Relaxed surfaces of Ag2ZnSnS4 (I-42m)

Miller indices refer to the conventional cell with roughly a = 5.6 Å, c = 11.8 Å. A slab's termination, or an adsorbate's site, needn't be the most stable one. Unless it was free, the lattice is the bulk crystal's, which may come from another functional.

A (001) slab (6 Ag, 12 S, 3 Sn and 3 Zn atoms), relaxed in r2SCAN:
24
Lattice="5.4804 0 0 0 5.4804 0 0 0 32.7064" pbc="T T F"
Ag 0 2.74 8.328
S 3.865 1.151 8.819
S 1.615 4.329 8.819
Zn 2.74 2.74 10.207
Sn 0 0 10.257
S 1.37 1.448 11.648
S 4.11 4.033 11.648
Ag 2.74 0 13.236
Ag 0 2.74 13.366
S 4.122 1.319 14.955
S 1.358 4.161 14.955
Zn 0 0 16.353
Sn 2.74 2.74 16.353
S 1.358 1.319 17.752
S 4.122 4.161 17.752
Ag 0 2.74 19.34
Ag 2.74 0 19.471
S 4.11 1.448 21.058
S 1.37 4.033 21.058
Sn 0 0 22.449
Zn 2.74 2.74 22.499
S 1.615 1.151 23.888
S 3.865 4.329 23.888
Ag 0 2.74 24.378

A (001) slab (6 Ag, 12 S, 3 Sn and 3 Zn atoms), relaxed in r2SCAN with the first 12 atoms held:
24
Lattice="5.4804 0 0 0 5.4804 0 0 0 31.0527" pbc="T T F"
Ag 2.74 0 11.648
Ag 0 2.74 11.648
S 4.079 1.402 13.302
S 1.402 4.079 13.302
Sn 0 0 14.699
Zn 2.74 2.74 14.699
S 1.402 1.402 16.097
S 4.079 4.079 16.097
Ag 2.74 0 17.751
Ag 0 2.74 17.751
S 4.142 1.338 19.404
S 1.338 4.142 19.404
S 4.144 1.336 7.283
S 1.336 4.144 7.283
Zn 0 0 8.617
Sn 2.74 2.74 8.592
S 1.342 1.342 10.09
S 4.138 4.138 10.09
Zn 0 0 20.772
Sn 2.74 2.74 20.805
S 1.309 1.309 22.266
S 4.171 4.171 22.266
Ag 2.74 0 23.763
Ag 0 2.74 23.763

A (103) slab (8 Ag, 16 S, 4 Sn and 4 Zn atoms), relaxed in r2SCAN with the first 12 atoms held:
32
Lattice="5.4804 0 0 -2.7402 10.2379 0 0 0 26.9358" pbc="T T F"
S 1.338 7.032 11.039
Ag 2.74 9.093 11.57
S 4.142 0.966 12.062
Zn 0 2.874 12.386
S 4.142 4.781 12.711
Ag 0 6.892 13.203
S -1.402 8.953 13.733
Sn 2.74 0.673 14.019
S 1.338 2.632 14.306
Ag 2.74 4.692 14.836
S 1.402 6.803 15.328
Zn 2.74 8.711 15.653
S 1.256 7.641 7.248
S 4.296 1.356 7.479
Sn 2.338 9.486 8.137
S 3.989 5.429 8.697
Ag -0.337 3.219 8.797
Zn -0.043 7.175 9.108
S -1.213 9.28 9.533
Ag 3.064 1.163 9.7
S 1.444 3.064 10.512
Sn 2.763 5.099 10.732
S 4.292 0.467 15.876
Ag 0.351 2.503 16.765
S 4.057 4.511 17.001
Sn -0.099 6.537 17.237
S -1.214 8.696 17.482
Ag 2.809 1.076 17.633
Zn 2.273 4.244 18.489
Ag 2.637 7.683 18.828
S 1.395 2.306 19.041
S 1.035 6.051 19.338
